Relaxed surfaces of WSi2N4 (R3m)

Miller indices refer to the conventional cell with roughly a = 2.9 Å, c = 29.6 Å. A slab's termination, or an adsorbate's site, needn't be the most stable one. Unless it was free, the lattice is the bulk crystal's, which may come from another functional.

A (0001) slab (8 N, 4 Si and 2 W atoms), relaxed in r2SCAN+rVV10 with the first 6 atoms held:
14
Lattice="2.8935 0 0 -1.4467 2.5058 0 0 0 31.6308" pbc="T T F"
N 1.447 0.835 12.093
Si 1.447 0.835 13.826
N 0 0 14.319
N 0 1.671 17.312
Si 0 0 17.8
N 0 0 19.535
N 0 0 7.365
Si 1.447 0.835 7.858
N 1.447 0.835 9.593
W 0 1.671 10.843
W 1.447 0.835 20.785
N 0 0 22.035
Si 0 0 23.77
N 0 1.671 24.263

A (11-20) slab (32 N, 16 Si and 8 W atoms), relaxed in r2SCAN+rVV10:
56
Lattice="5.0116 0 0 1.6705 9.9415 0 0 0 24.8671" pbc="T T F"
N 4.785 1.296 7.183
N 6.459 8.625 7.189
N 1.643 3.504 7.402
N 3.347 6.443 7.404
W 5.069 9.93 7.438
Si 5.174 2.871 7.586
Si 1.853 7.047 7.583
W 2.514 9.939 8.702
N 2.476 1.246 8.804
Si 2.486 3.035 8.755
N 4.166 3.473 8.848
Si 4.174 6.909 8.764
N 4.15 8.697 8.816
N 5.852 6.469 8.853
W 3.323 0.003 10.25
N 5.017 1.235 10.214
N 1.677 8.71 10.218
Si 5.026 2.988 10.28
N 1.684 3.462 10.278
N 3.364 6.487 10.281
Si 1.695 6.955 10.283
W 0.831 0.004 11.69
N 2.506 1.239 11.709
Si 2.517 2.981 11.702
N 4.188 3.457 11.72
N 5.865 6.494 11.721
Si 4.195 6.967 11.704
N 4.178 8.711 11.71
N 1.683 3.457 13.147
N 3.359 6.494 13.146
W 3.337 0.004 13.177
N 5.012 1.239 13.158
Si 5.023 2.981 13.165
Si 1.69 6.967 13.164
N 1.672 8.711 13.157
W 0.818 0.003 14.617
Si 2.52 2.988 14.587
N 4.19 3.462 14.589
N 5.87 6.487 14.586
Si 4.201 6.955 14.585
N 4.183 8.71 14.649
N 2.511 1.235 14.653
N 1.66 3.473 16.019
N 3.346 6.469 16.015
N 4.981 1.246 16.063
Si 4.992 3.035 16.112
Si 1.668 6.909 16.103
N 1.644 8.697 16.051
W 5.02 9.939 16.166
Si 2.668 2.871 17.281
Si 4.359 7.047 17.284
W 2.564 9.93 17.429
N 4.149 3.504 17.465
N 5.853 6.443 17.464
N 2.279 1.296 17.684
N 3.953 8.625 17.678

A (0 1 -1 17) slab (32 N, 16 Si and 8 W atoms), relaxed in r2SCAN+rVV10 with the first 34 atoms held:
56
Lattice="2.8935 0 0 1.4467 17.3339 0 0 0 30.5721" pbc="T T F"
Si 1.447 9.235 11.681
N 2.893 8.271 11.761
W 1.447 13.684 12.21
Si 1.447 1.482 12.259
N 1.447 15.77 12.277
N 2.893 1.081 13.142
Si 2.893 7.182 13.119
N 1.447 10.23 13.103
N 1.447 6.218 13.198
W 2.893 11.631 13.648
N 2.893 13.717 13.714
Si 1.447 16.764 13.696
N 2.893 8.178 14.54
N 2.893 4.166 14.635
Si 1.447 5.13 14.556
N 2.893 16.362 14.579
W 1.447 9.579 15.085
Si 2.893 14.711 15.133
N 1.447 11.664 15.151
Si 2.893 3.077 15.993
N 1.447 6.125 15.977
N 1.447 14.309 16.016
N 1.447 2.113 16.072
W 2.893 7.526 16.522
N 2.893 9.612 16.588
Si 1.447 12.658 16.57
Si 1.447 1.024 17.43
N 2.893 4.072 17.414
N 2.893 0.06 17.509
N 2.893 12.257 17.453
W 1.447 5.473 17.959
N 1.447 7.559 18.025
Si 2.893 10.605 18.008
N 1.447 10.204 18.891
Si 2.894 15.385 7.215
N 1.447 14.378 7.448
N 2.894 16.434 8.673
Si 1.447 13.324 8.799
N 2.894 12.363 8.903
W 2.894 0.392 9.327
N 1.447 14.34 10.225
N 1.447 10.319 10.325
Si 2.893 11.282 10.252
N 1.447 0.584 10.767
W 2.893 15.733 10.759
N 2.893 12.285 11.669
N 1.447 2.101 18.814
N 2.893 5.465 19.436
W 2.893 3.318 19.493
Si 1.447 8.556 19.463
N 2.893 8.139 20.299
N 1.447 3.522 20.863
Si 2.893 6.488 20.911
N 1.447 6.132 21.727
Si 1.447 4.442 22.398
N 2.893 4.138 23.155

A (0 1 -1 11) slab (24 N, 12 Si and 6 W atoms), relaxed in r2SCAN+rVV10 with the first 21 atoms held:
42
Lattice="2.8935 0 0 1.4467 13.5371 0 0 0 28.94" pbc="T T F"
N 2.893 7.583 12.085
N 1.447 4.046 12.228
N 2.893 10.352 12.369
W 2.893 5.531 12.463
Si 2.893 1.071 12.891
N 1.447 0.146 13.173
Si 2.893 8.856 13.261
N 1.447 5.882 13.925
N 2.893 2.346 14.068
N 1.447 8.651 14.209
W 1.447 3.83 14.303
Si 2.893 12.908 14.731
N 1.447 11.982 15.013
Si 1.447 7.155 15.101
N 2.893 4.182 15.765
N 1.447 0.645 15.909
N 2.893 6.95 16.049
W 2.893 2.13 16.143
Si 1.447 11.207 16.571
Si 2.893 5.454 16.941
N 2.893 10.282 16.853
Si 1.447 6.169 7.239
N 2.893 5.232 7.67
N 1.447 7.509 8.431
W 2.893 8.908 8.813
Si 2.893 4.476 9.211
N 1.447 3.556 9.511
N 1.447 9.411 10.171
N 2.893 5.775 10.385
W 1.447 7.253 10.615
Si 1.447 2.768 11.054
N 2.893 1.847 11.331
Si 1.447 10.689 11.42
N 1.447 2.433 17.588
N 1.447 12.552 17.695
N 1.447 5.221 17.849
W 1.447 0.35 18.101
Si 1.447 3.754 18.808
N 2.893 0.841 19.396
N 2.893 3.573 19.682
Si 2.893 2.07 20.698
N 1.447 1.929 21.502
